Relaxed structures from a DFT study of I on Se's site at the intrinsic stacking fault on (111) in ZnSe (F-43m)

They can include metastable forms and reference structures, such as a clean host or a free molecule. Learned potentials proposed many of the starting structures, and made any amorphous part.

A guest at one site (ISe95Zn96, charge +1), relaxed in r2SCAN:
192
Lattice="12.0207 -6.9402 0 0 13.8803 0 0 0 26.1967" pbc="T T T"
Se 6.006 -3.467 2.434
Se 10.017 -3.47 2.435
Se 0 0 2.436
Se 4.008 0 2.435
Se 8.014 0 2.44
Se 2.004 3.47 2.435
Se 6.016 3.473 2.434
Se 10.018 3.469 2.435
Se 0 6.934 2.434
Se 4.007 6.94 2.44
Se 8.014 6.94 2.435
Se 2.004 10.409 2.435
Zn 8.009 -4.624 3.233
Zn 2.005 -1.158 3.24
Zn 6.01 -1.156 3.246
Zn 10.017 -1.158 3.246
Zn 0 2.314 3.24
Zn 4.012 2.316 3.233
Zn 8.016 2.313 3.246
Zn 2.004 5.782 3.246
Zn 6.012 5.784 3.246
Zn 10.017 5.783 3.24
Zn 0 9.248 3.233
Zn 4.006 9.253 3.246
Se 8.001 -4.619 5.692
Se 2.005 -1.158 5.701
Se 6.009 -1.155 5.706
Se 10.017 -1.16 5.706
Se 0.001 2.314 5.701
Se 4.021 2.321 5.692
Se 8.017 2.314 5.706
Se 2.005 5.78 5.706
Se 6.013 5.785 5.706
Se 10.017 5.782 5.701
Se 0 9.238 5.692
Se 4.004 9.254 5.706
Zn 10.001 -5.774 6.473
Zn 4.009 -2.315 6.511
Zn 8.011 -2.311 6.511
Zn 2.021 1.166 6.473
Zn 6.015 1.157 6.511
Zn 10.017 1.152 6.511
Zn 0.001 4.628 6.511
Zn 4.01 4.63 6.511
Zn 8.013 4.626 6.511
Zn 2.005 8.093 6.511
Zn 6.007 8.098 6.511
Zn 0.001 11.547 6.473
Se 9.984 -5.764 8.946
Se 2.038 1.176 8.946
Se 0.001 11.528 8.946
Se 4.01 -2.315 8.977
Se 8.008 -2.313 8.973
Se 6.015 1.161 8.973
Se 10.02 1.15 8.973
Se 0 4.629 8.977
Se 4.014 4.628 8.973
Se 8.012 4.625 8.977
Se 2.002 8.091 8.973
Se 6.007 8.101 8.973
Zn 0 0 9.459
Zn 6.012 -3.471 9.803
Zn 10.015 -3.451 9.784
Zn 4.026 -0.007 9.783
Zn 8.014 0 9.79
Zn 2.007 3.489 9.783
Zn 6.01 3.469 9.803
Zn 10.003 3.458 9.783
Zn 0 6.941 9.803
Zn 4.008 6.94 9.79
Zn 7.996 6.933 9.784
Zn 2.019 10.398 9.783
Se 6.007 -3.469 12.266
Se 10.007 -3.427 12.256
I 0 0 12.256
Se 4.05 -0.013 12.255
Se 8.014 0 12.253
Se 9.985 3.439 12.255
Se 2.014 3.513 12.255
Se 6.014 3.472 12.266
Se 0 6.936 12.266
Se 4.007 6.94 12.253
Se 7.971 6.927 12.256
Se 2.036 10.38 12.255
Zn 4.018 -2.32 13.127
Zn 7.99 -2.29 13.104
Zn 10.009 1.124 13.104
Zn 6.043 1.165 13.104
Zn 0 4.638 13.127
Zn 4.031 4.65 13.104
Zn 8.004 4.62 13.127
Zn 2.012 8.064 13.104
Zn 5.979 8.105 13.104
Zn 9.748 -5.628 13.201
Zn 2.274 1.313 13.202
Zn 0 11.254 13.202
Se 9.998 -5.773 15.593
Se 4.006 -2.313 15.568
Se 8.009 -2.311 15.555
Se 2.024 1.167 15.593
Se 6.016 1.159 15.555
Se 10.017 1.15 15.555
Se 0 4.624 15.568
Se 4.012 4.63 15.555
Se 8.016 4.627 15.568
Se 2.004 8.091 15.555
Se 6.006 8.099 15.555
Se 0.001 11.544 15.594
Zn 6.013 -3.472 16.39
Zn 10.01 -3.445 16.408
Zn 0 0 16.371
Zn 4.034 -0.007 16.408
Zn 8.014 -0.001 16.389
Zn 9.999 3.449 16.408
Zn 2.012 3.496 16.408
Zn 6.009 3.469 16.39
Zn 0 6.942 16.39
Zn 4.008 6.94 16.389
Zn 7.988 6.934 16.408
Zn 2.023 10.389 16.408
Se 6.011 -3.47 18.832
Se 10.015 -3.467 18.843
Se 0.001 -0.001 18.813
Se 4.012 0 18.843
Se 8.014 0 18.831
Se 2.006 3.474 18.843
Se 6.011 3.47 18.832
Se 10.015 3.466 18.843
Se 0 6.94 18.832
Se 4.007 6.94 18.831
Se 8.01 6.94 18.843
Se 2.006 10.406 18.843
Zn 8.011 -4.625 19.66
Zn 2.004 -1.157 19.651
Zn 6.016 -1.16 19.659
Zn 10.017 -1.151 19.659
Zn 0 2.313 19.651
Zn 4.011 2.315 19.659
Zn 8.009 2.31 19.659
Zn 2.004 5.789 19.659
Zn 6.006 5.78 19.659
Zn 10.018 5.783 19.651
Zn 0 9.249 19.659
Zn 4.012 9.25 19.659
Se 8.013 -4.627 22.104
Se 2.002 -1.156 22.096
Se 6.012 -1.157 22.103
Se 10.017 -1.156 22.103
Se 0 2.311 22.096
Se 4.008 2.314 22.104
Se 8.014 2.312 22.103
Se 2.004 5.784 22.103
Se 6.01 5.783 22.103
Se 10.02 5.784 22.096
Se 0 9.252 22.104
Se 4.008 9.252 22.103
Zn 10.018 -5.784 22.916
Zn 4.006 -2.313 22.914
Zn 8.014 -2.313 22.92
Zn 2.004 1.156 22.916
Zn 6.011 1.156 22.92
Zn 10.017 1.156 22.92
Zn 0 4.625 22.914
Zn 4.007 4.627 22.92
Zn 8.016 4.627 22.914
Zn 2.004 8.097 22.92
Zn 6.011 8.096 22.92
Zn 0 11.567 22.916
Se 10.018 -5.784 25.366
Se 4.005 -2.313 25.364
Se 8.014 -2.313 25.369
Se 2.003 1.156 25.366
Se 6.011 1.157 25.369
Se 10.017 1.156 25.369
Se 0 4.624 25.364
Se 4.008 4.627 25.369
Se 8.016 4.628 25.364
Se 2.004 8.096 25.369
Se 6.01 8.097 25.369
Se 0 11.567 25.366
Zn 6.008 -3.469 26.176
Zn 10.018 -3.471 26.177
Zn 0 0 26.178
Zn 4.007 0 26.177
Zn 8.014 0 26.182
Zn 2.004 3.47 26.177
Zn 6.013 3.471 26.176
Zn 10.018 3.47 26.177
Zn 0 6.937 26.176
Zn 4.007 6.94 26.182
Zn 8.014 6.94 26.177
Zn 2.004 10.41 26.177

A guest at one site (ISe95Zn96, charge +1), relaxed in r2SCAN:
192
Lattice="12.0207 -6.9402 0 0 13.8803 0 0 0 26.1967" pbc="T T T"
Se 6.01 -3.47 2.441
Se 10.018 -3.471 2.444
Se 0 0 2.442
Se 4.007 0 2.442
Se 8.013 0.001 2.441
Se 2.004 3.47 2.441
Se 6.01 3.47 2.444
Se 10.018 3.47 2.441
Se 0 6.939 2.441
Se 4.007 6.939 2.441
Se 8.015 6.941 2.441
Se 2.004 10.411 2.444
Zn 8.013 -4.626 3.252
Zn 2.004 -1.156 3.254
Zn 6.011 -1.157 3.252
Zn 10.016 -1.156 3.252
Zn 0.001 2.313 3.254
Zn 4.006 2.313 3.254
Zn 8.015 2.314 3.252
Zn 2.004 5.783 3.252
Zn 6.012 5.784 3.252
Zn 10.017 5.783 3.252
Zn 0 9.252 3.252
Zn 4.007 9.252 3.252
Se 8.011 -4.625 5.706
Se 2.004 -1.156 5.71
Se 6.01 -1.157 5.708
Se 10.015 -1.155 5.706
Se 0 2.313 5.71
Se 4.007 2.313 5.71
Se 8.017 2.315 5.706
Se 2.004 5.783 5.708
Se 6.013 5.785 5.706
Se 10.018 5.784 5.707
Se 0 9.25 5.706
Se 4.007 9.251 5.706
Zn 10.014 -5.782 6.509
Zn 8.014 -2.313 6.516
Zn 12.018 -2.311 6.509
Zn 2.004 1.157 6.515
Zn 6.014 1.158 6.509
Zn 10.017 1.157 6.516
Zn 4.01 4.629 6.509
Zn 8.014 4.627 6.516
Zn 2.004 8.096 6.516
Zn 6.011 8.097 6.516
Zn 0 11.563 6.509
Zn 4.008 11.563 6.509
Se 10.008 -5.779 8.969
Se 8.014 -2.313 8.975
Se 12.013 -2.307 8.969
Se 2.004 1.157 8.982
Se 6.02 1.161 8.969
Se 10.018 1.157 8.975
Se 4.015 4.633 8.969
Se 8.014 4.627 8.975
Se 2.004 8.097 8.975
Se 6.011 8.097 8.975
Se -0.001 11.557 8.969
Se 4.008 11.557 8.969
Zn 6.014 -3.472 9.788
Zn 10.016 -3.469 9.787
Zn 4.025 -0.01 9.751
Zn 8.018 -0.002 9.787
Zn 2.004 3.491 9.751
Zn 6.012 3.471 9.787
Zn 10.014 3.468 9.787
Zn 0 6.944 9.787
Zn 4.007 6.945 9.787
Zn 8.01 6.938 9.787
Zn 12.003 6.93 9.751
Zn 2.004 10.408 9.787
Se 4.043 -0.02 12.231
Se 2.004 3.511 12.231
Se 11.986 6.92 12.231
Se 6.016 -3.472 12.255
Se 10.016 -3.469 12.259
Se 8.019 -0.004 12.255
Se 6.013 3.471 12.259
Se 10.012 3.468 12.255
Se 0.001 6.946 12.255
Se 4.006 6.946 12.255
Se 8.01 6.936 12.255
Se 2.004 10.408 12.259
Zn 2.004 1.157 12.738
Zn 8.012 -2.312 13.084
Zn 12.006 -2.301 13.069
Zn 6.029 1.163 13.069
Zn 10.018 1.157 13.076
Zn 4.022 4.64 13.069
Zn 8.016 4.628 13.084
Zn 12.018 4.608 13.069
Zn 2.004 8.095 13.084
Zn 6.011 8.097 13.076
Zn 9.999 8.104 13.069
Zn 4.01 11.548 13.069
Se 8.017 -2.315 15.546
Se 11.99 -2.283 15.54
I 2.003 1.157 15.542
Se 6.053 1.168 15.54
Se 10.018 1.157 15.538
Se 8.012 4.625 15.546
Se 12.01 4.584 15.54
Se 4.038 4.658 15.54
Se 2.004 8.1 15.546
Se 6.011 8.097 15.539
Se 9.975 8.108 15.54
Se 4.018 11.525 15.54
Zn 10.007 -3.464 16.398
Zn 8.046 -0.01 16.383
Zn 12.014 0.033 16.383
Zn 9.992 3.448 16.383
Zn 6.022 3.477 16.398
Zn 7.982 6.93 16.383
Zn 4.014 6.973 16.383
Zn 2.004 10.397 16.398
Zn 6.036 10.388 16.383
Zn 4.275 -0.154 16.484
Zn 2.004 3.779 16.484
Zn 11.753 6.786 16.484
Se 6.013 -3.471 18.829
Se 10.009 -3.465 18.834
Se 8.016 -0.001 18.829
Se 6.019 3.475 18.834
Se 10.016 3.469 18.829
Se 0 6.942 18.829
Se 4.007 6.942 18.829
Se 8.012 6.939 18.829
Se 2.004 10.4 18.834
Se 4.019 -0.007 18.871
Se 2.004 3.484 18.871
Se 12.009 6.933 18.871
Zn 11.997 -4.613 19.664
Zn 6.037 -1.172 19.685
Zn 10.019 -1.149 19.661
Zn 4.031 2.327 19.664
Zn 8.02 2.308 19.661
Zn 12.014 2.311 19.661
Zn 2.004 5.813 19.685
Zn 6.009 5.791 19.661
Zn 9.992 5.768 19.685
Zn 8.008 9.248 19.661
Zn 4.014 9.251 19.661
Zn 2.004 12.696 19.664
Se 8.014 -4.628 22.103
Se 2.004 -1.157 22.104
Se 6.016 -1.16 22.118
Se 10.018 -1.156 22.103
Se 0 2.314 22.104
Se 4.008 2.314 22.104
Se 8.014 2.312 22.103
Se 2.004 5.79 22.118
Se 6.01 5.784 22.103
Se 10.012 5.78 22.119
Se -0.001 9.254 22.103
Se 4.008 9.254 22.103
Zn 10.015 -5.782 22.928
Zn 8.021 -2.317 22.932
Zn 12.019 -2.312 22.928
Zn 2.004 1.157 22.925
Zn 6.013 1.158 22.928
Zn 10.017 1.157 22.927
Zn 4.009 4.628 22.928
Zn 8.007 4.623 22.932
Zn 2.004 8.105 22.932
Zn 6.011 8.097 22.927
Zn 0 11.564 22.928
Zn 4.007 11.564 22.928
Se 10.018 -5.783 25.373
Se 4.006 -2.313 25.373
Se 8.016 -2.315 25.375
Se 2.004 1.157 25.37
Se 6.01 1.157 25.373
Se 10.017 1.157 25.371
Se 0 4.626 25.373
Se 4.007 4.626 25.373
Se 8.012 4.625 25.375
Se 2.004 8.099 25.375
Se 6.011 8.097 25.371
Se 0.001 11.567 25.373
Zn 6.01 -3.47 26.188
Zn 10.019 -3.471 26.192
Zn 0 0 26.188
Zn 4.007 0 26.188
Zn 8.014 0 26.188
Zn 2.004 3.47 26.188
Zn 6.009 3.469 26.192
Zn 10.018 3.47 26.188
Zn 0 6.94 26.188
Zn 4.007 6.94 26.188
Zn 8.014 6.94 26.188
Zn 2.004 10.412 26.192

A guest at one site (ISe95Zn96, charge +1), relaxed in r2SCAN:
192
Lattice="12.0207 -6.9402 0 0 13.8803 0 0 0 26.1967" pbc="T T T"
Se 6.009 -3.47 2.434
Se 10.004 -3.462 2.421
Se -0.001 0 2.431
Se 4.008 0 2.431
Se 8.013 0.002 2.434
Se 12.019 -0.001 2.434
Se 2.004 3.472 2.431
Se 6.024 3.478 2.421
Se 10.02 3.47 2.434
Se 4.009 6.939 2.434
Se 8.015 6.942 2.434
Se 2.004 10.395 2.421
Zn 8.011 -4.626 3.24
Zn 12.004 -4.617 3.203
Zn 6.013 -1.158 3.235
Zn 10.016 -1.154 3.24
Zn 4.024 2.323 3.204
Zn 8.017 2.314 3.24
Zn 2.004 5.787 3.235
Zn 6.012 5.786 3.24
Zn 10.015 5.782 3.235
Zn -0.001 9.251 3.24
Zn 4.008 9.251 3.24
Zn 2.004 12.704 3.204
Se 8.013 -4.626 5.703
Se 11.986 -4.607 5.676
Se 6.021 -1.162 5.701
Se 10.016 -1.156 5.703
Se 4.042 2.333 5.676
Se 8.015 2.314 5.703
Se 2.004 5.796 5.701
Se 6.012 5.784 5.703
Se 10.007 5.778 5.701
Se 0 9.252 5.703
Se 4.007 9.252 5.703
Se 2.004 12.684 5.676
Zn 2.004 1.157 6.181
Zn 4.031 -2.319 6.507
Zn 8.023 -2.319 6.527
Zn 6.027 1.139 6.507
Zn 10.018 1.157 6.514
Zn 8.005 4.622 6.527
Zn 11.997 4.622 6.507
Zn 0.007 4.651 6.507
Zn 4 4.651 6.507
Zn 2.004 8.108 6.527
Zn 6.011 8.097 6.514
Zn 10.001 8.079 6.507
Se 8.017 -2.315 8.984
Se 11.989 -2.283 8.973
I 2.004 1.157 8.975
Se 6.053 1.17 8.973
Se 10.017 1.157 8.971
Se 8.011 4.625 8.984
Se 12.011 4.584 8.973
Se 4.039 4.657 8.973
Se 2.004 8.1 8.984
Se 6.01 8.097 8.971
Se 9.975 8.11 8.973
Se 4.017 11.524 8.973
Zn 10.006 -3.463 9.842
Zn 8.046 -0.008 9.82
Zn 12.012 0.032 9.82
Zn 9.994 3.447 9.82
Zn 6.022 3.477 9.842
Zn 7.982 6.932 9.82
Zn 4.016 6.972 9.82
Zn 2.004 10.397 9.842
Zn 6.034 10.387 9.82
Zn 4.276 -0.155 9.918
Zn 2.004 3.781 9.918
Zn 11.752 6.785 9.918
Se 6.015 -3.473 12.272
Se 10.019 -3.471 12.284
Se 4.027 -0.011 12.311
Se 8.019 -0.002 12.271
Se 2.004 3.493 12.311
Se 6.009 3.469 12.284
Se 10.013 3.467 12.272
Se 0 6.946 12.272
Se 4.007 6.946 12.271
Se 8.009 6.938 12.272
Se 12.001 6.929 12.311
Se 2.004 10.412 12.284
Zn 8.012 -2.312 13.112
Zn 12.002 -2.294 13.13
Zn 2.004 1.157 13.094
Zn 6.037 1.164 13.13
Zn 10.017 1.157 13.111
Zn 4.026 4.647 13.13
Zn 8.016 4.628 13.112
Zn 12.014 4.6 13.13
Zn 2.004 8.095 13.112
Zn 6.01 8.097 13.111
Zn 9.991 8.104 13.13
Zn 4.014 11.54 13.13
Se 2.004 1.157 15.541
Se 10.013 -5.781 15.57
Se 8.012 -2.312 15.56
Se 12.017 -2.311 15.57
Se 6.015 1.159 15.57
Se 10.017 1.157 15.558
Se 4.011 4.63 15.57
Se 8.016 4.628 15.56
Se 2.004 8.095 15.56
Se 6.011 8.097 15.558
Se 0 11.562 15.57
Se 4.007 11.562 15.57
Zn 6.014 -3.473 16.388
Zn 10.012 -3.467 16.391
Zn 0 0 16.38
Zn 4.007 0 16.38
Zn 8.019 -0.001 16.388
Zn 2.004 3.47 16.38
Zn 6.016 3.473 16.391
Zn 10.014 3.467 16.388
Zn -0.001 6.945 16.388
Zn 4.008 6.945 16.388
Zn 8.009 6.939 16.388
Zn 2.004 10.404 16.391
Se 6.011 -3.471 18.831
Se 10.016 -3.469 18.834
Se 0.002 0.001 18.824
Se 4.005 0.001 18.824
Se 8.015 0 18.831
Se 2.004 3.468 18.824
Se 6.012 3.471 18.834
Se 10.017 3.469 18.831
Se 0 6.941 18.831
Se 4.008 6.941 18.831
Se 8.013 6.94 18.831
Se 2.004 10.409 18.834
Zn 8.013 -4.627 19.649
Zn 2.004 -1.156 19.645
Zn 6.009 -1.156 19.642
Zn 10.018 -1.156 19.649
Zn 0 2.313 19.645
Zn 4.007 2.313 19.645
Zn 8.015 2.313 19.649
Zn 2.004 5.782 19.642
Zn 6.01 5.784 19.649
Zn 10.019 5.784 19.642
Zn 0 9.253 19.649
Zn 4.008 9.253 19.649
Se 8.013 -4.627 22.098
Se 2.004 -1.156 22.095
Se 6.009 -1.156 22.092
Se 10.017 -1.156 22.098
Se 0.001 2.313 22.094
Se 4.007 2.313 22.095
Se 8.015 2.314 22.098
Se 2.004 5.781 22.092
Se 6.011 5.784 22.098
Se 10.019 5.785 22.092
Se 0 9.253 22.098
Se 4.007 9.253 22.098
Zn 10.018 -5.783 22.906
Zn 4.007 -2.313 22.906
Zn 8.011 -2.312 22.905
Zn 2.004 1.157 22.906
Zn 6.01 1.157 22.906
Zn 10.017 1.157 22.91
Zn 0.001 4.627 22.906
Zn 4.007 4.627 22.906
Zn 8.017 4.628 22.905
Zn 2.004 8.094 22.905
Zn 6.011 8.097 22.91
Zn 0 11.567 22.906
Se 10.017 -5.783 25.361
Se 4.007 -2.314 25.361
Se 8.009 -2.311 25.359
Se 2.004 1.157 25.362
Se 6.011 1.157 25.361
Se 10.017 1.157 25.364
Se 0 4.627 25.361
Se 4.008 4.627 25.361
Se 8.019 4.63 25.359
Se 2.004 8.092 25.359
Se 6.011 8.097 25.364
Se 0 11.567 25.361
Zn 6.01 -3.47 26.17
Zn 10.013 -3.467 26.158
Zn -0.001 0 26.165
Zn 4.008 0 26.165
Zn 8.014 0.001 26.17
Zn 2.004 3.471 26.165
Zn 6.015 3.473 26.159
Zn 10.019 3.47 26.17
Zn -0.001 6.94 26.17
Zn 4.008 6.94 26.17
Zn 8.014 6.941 26.17
Zn 2.004 10.405 26.159

A guest at one site (ISe95Zn96, charge +1), relaxed in r2SCAN:
192
Lattice="12.0207 -6.9402 0 0 13.8803 0 0 0 26.1967" pbc="T T T"
Se 6.013 -3.471 2.438
Se 9.987 -3.439 2.43
I 0 0 2.438
Se 4.049 0.012 2.43
Se 8.014 0.001 2.429
Se 10.006 3.429 2.43
Se 2.034 3.501 2.43
Se 6.008 3.47 2.438
Se 0 6.944 2.438
Se 4.007 6.941 2.429
Se 7.972 6.952 2.43
Se 2.015 10.369 2.43
Zn 8.002 -4.619 3.288
Zn 6.042 -1.166 3.272
Zn 10.01 -1.123 3.272
Zn 4.018 2.321 3.287
Zn 7.989 2.292 3.272
Zn 2.011 5.817 3.272
Zn 5.978 5.774 3.272
Zn 0 9.242 3.287
Zn 4.032 9.232 3.272
Zn 2.271 -1.31 3.375
Zn 0 2.624 3.376
Zn 9.75 5.63 3.375
Se 8.005 -4.621 5.724
Se 6.012 -1.157 5.719
Se 10.017 -1.153 5.719
Se 4.015 2.319 5.724
Se 8.012 2.313 5.719
Se 2.003 5.787 5.719
Se 6.008 5.783 5.719
Se 0 9.245 5.724
Se 4.009 9.254 5.719
Se 2.016 -1.163 5.763
Se 0 2.328 5.763
Se 10.005 5.778 5.763
Zn 9.993 -5.769 6.555
Zn 4.033 -2.327 6.575
Zn 8.015 -2.305 6.551
Zn 2.027 1.171 6.555
Zn 6.016 1.153 6.551
Zn 10.01 1.156 6.551
Zn 4.005 4.635 6.551
Zn 7.988 4.613 6.575
Zn 0 4.659 6.575
Zn 2.011 8.096 6.551
Zn 6.004 8.093 6.551
Zn 0 11.541 6.556
Se 10.017 -5.782 8.994
Se 4.012 -2.316 9.008
Se 8.015 -2.312 8.993
Se 2.004 1.158 8.994
Se 6.011 1.157 8.993
Se 10.016 1.158 8.993
Se 0 4.634 9.008
Se 4.006 4.629 8.993
Se 8.008 4.625 9.008
Se 2.004 8.098 8.993
Se 6.01 8.097 8.993
Se 0 11.567 8.994
Zn 6.017 -3.473 9.827
Zn 10.015 -3.467 9.823
Zn 0 0.001 9.821
Zn 4.01 0.002 9.823
Zn 8.014 0.001 9.823
Zn 2.006 3.473 9.823
Zn 6.003 3.467 9.827
Zn 10.017 3.468 9.823
Zn 0 6.95 9.827
Zn 4.007 6.941 9.823
Zn 8.011 6.942 9.823
Zn 2.004 10.408 9.823
Se 6.012 -3.47 12.275
Se 10.017 -3.47 12.273
Se 0 0.001 12.27
Se 4.007 0.001 12.273
Se 8.014 0.001 12.273
Se 2.004 3.471 12.273
Se 6.008 3.47 12.276
Se 10.018 3.471 12.273
Se 0 6.943 12.276
Se 4.007 6.941 12.273
Se 8.014 6.942 12.273
Se 2.003 10.411 12.273
Zn 10.017 -5.783 13.097
Zn 4.007 -2.313 13.094
Zn 8.015 -2.312 13.098
Zn 2.003 1.157 13.097
Zn 6.01 1.156 13.098
Zn 10.016 1.158 13.098
Zn 0 4.628 13.094
Zn 4.006 4.628 13.098
Zn 8.013 4.627 13.094
Zn 2.004 8.098 13.098
Zn 6.01 8.097 13.098
Zn 0 11.568 13.097
Se 4.006 -2.312 15.549
Se 0 4.627 15.549
Se 8.015 4.628 15.549
Se 10.017 -5.783 15.551
Se 8.014 -2.312 15.552
Se 2.003 1.157 15.551
Se 6.011 1.157 15.552
Se 10.017 1.157 15.552
Se 4.007 4.628 15.552
Se 2.004 8.098 15.552
Se 6.01 8.098 15.552
Se 0 11.568 15.551
Zn 6.009 -3.468 16.362
Zn 10.018 -3.469 16.363
Zn 0 0.001 16.364
Zn 4.007 0 16.363
Zn 8.014 0.001 16.366
Zn 2.003 3.471 16.363
Zn 6.012 3.472 16.362
Zn 10.017 3.471 16.363
Zn 0 6.939 16.362
Zn 4.007 6.941 16.366
Zn 8.014 6.941 16.363
Zn 2.004 10.411 16.363
Se 6.006 -3.467 18.816
Se 10.017 -3.469 18.817
Se 0 0.001 18.819
Se 4.007 0.001 18.817
Se 8.014 0.001 18.82
Se 2.004 3.471 18.817
Se 6.014 3.473 18.816
Se 10.017 3.471 18.817
Se 0 6.936 18.816
Se 4.007 6.941 18.82
Se 8.013 6.941 18.817
Se 2.003 10.411 18.817
Zn 8.01 -4.623 19.616
Zn 2.004 -1.156 19.622
Zn 6.01 -1.155 19.626
Zn 10.016 -1.156 19.626
Zn 0 2.315 19.622
Zn 4.011 2.317 19.616
Zn 8.015 2.314 19.626
Zn 2.004 5.784 19.626
Zn 6.01 5.785 19.626
Zn 10.016 5.784 19.622
Zn 0 9.25 19.616
Zn 4.006 9.254 19.626
Se 8.001 -4.619 22.075
Se 2.004 -1.156 22.084
Se 6.01 -1.154 22.086
Se 10.016 -1.157 22.086
Se 0 2.315 22.084
Se 4.02 2.321 22.075
Se 8.015 2.314 22.086
Se 2.005 5.783 22.086
Se 6.011 5.786 22.086
Se 10.016 5.784 22.084
Se 0 9.24 22.074
Se 4.005 9.254 22.086
Zn 10.001 -5.773 22.858
Zn 4.01 -2.314 22.887
Zn 8.013 -2.31 22.894
Zn 2.02 1.167 22.858
Zn 6.013 1.157 22.894
Zn 10.016 1.155 22.894
Zn 0 4.631 22.886
Zn 4.008 4.63 22.894
Zn 8.011 4.626 22.887
Zn 2.005 8.095 22.894
Zn 6.008 8.098 22.894
Zn 0 11.549 22.858
Se 9.984 -5.763 25.331
Se 2.037 1.177 25.331
Se 0 11.529 25.331
Se 4.017 -2.318 25.353
Se 8.013 -2.312 25.356
Se 6.011 1.158 25.356
Se 10.017 1.157 25.356
Se 0 4.64 25.352
Se 4.007 4.628 25.356
Se 8.004 4.622 25.353
Se 2.004 8.097 25.356
Se 6.009 8.098 25.356
Zn 0 0.001 25.84
Zn 6.02 -3.475 26.177
Zn 10.025 -3.446 26.161
Zn 4.023 -0.018 26.161
Zn 8.014 0.001 26.168
Zn 1.995 3.495 26.161
Zn 6.001 3.466 26.177
Zn 9.993 3.466 26.161
Zn 4.007 6.941 26.168
Zn 7.998 6.923 26.161
Zn 0 6.952 26.177
Zn 2.028 10.406 26.161
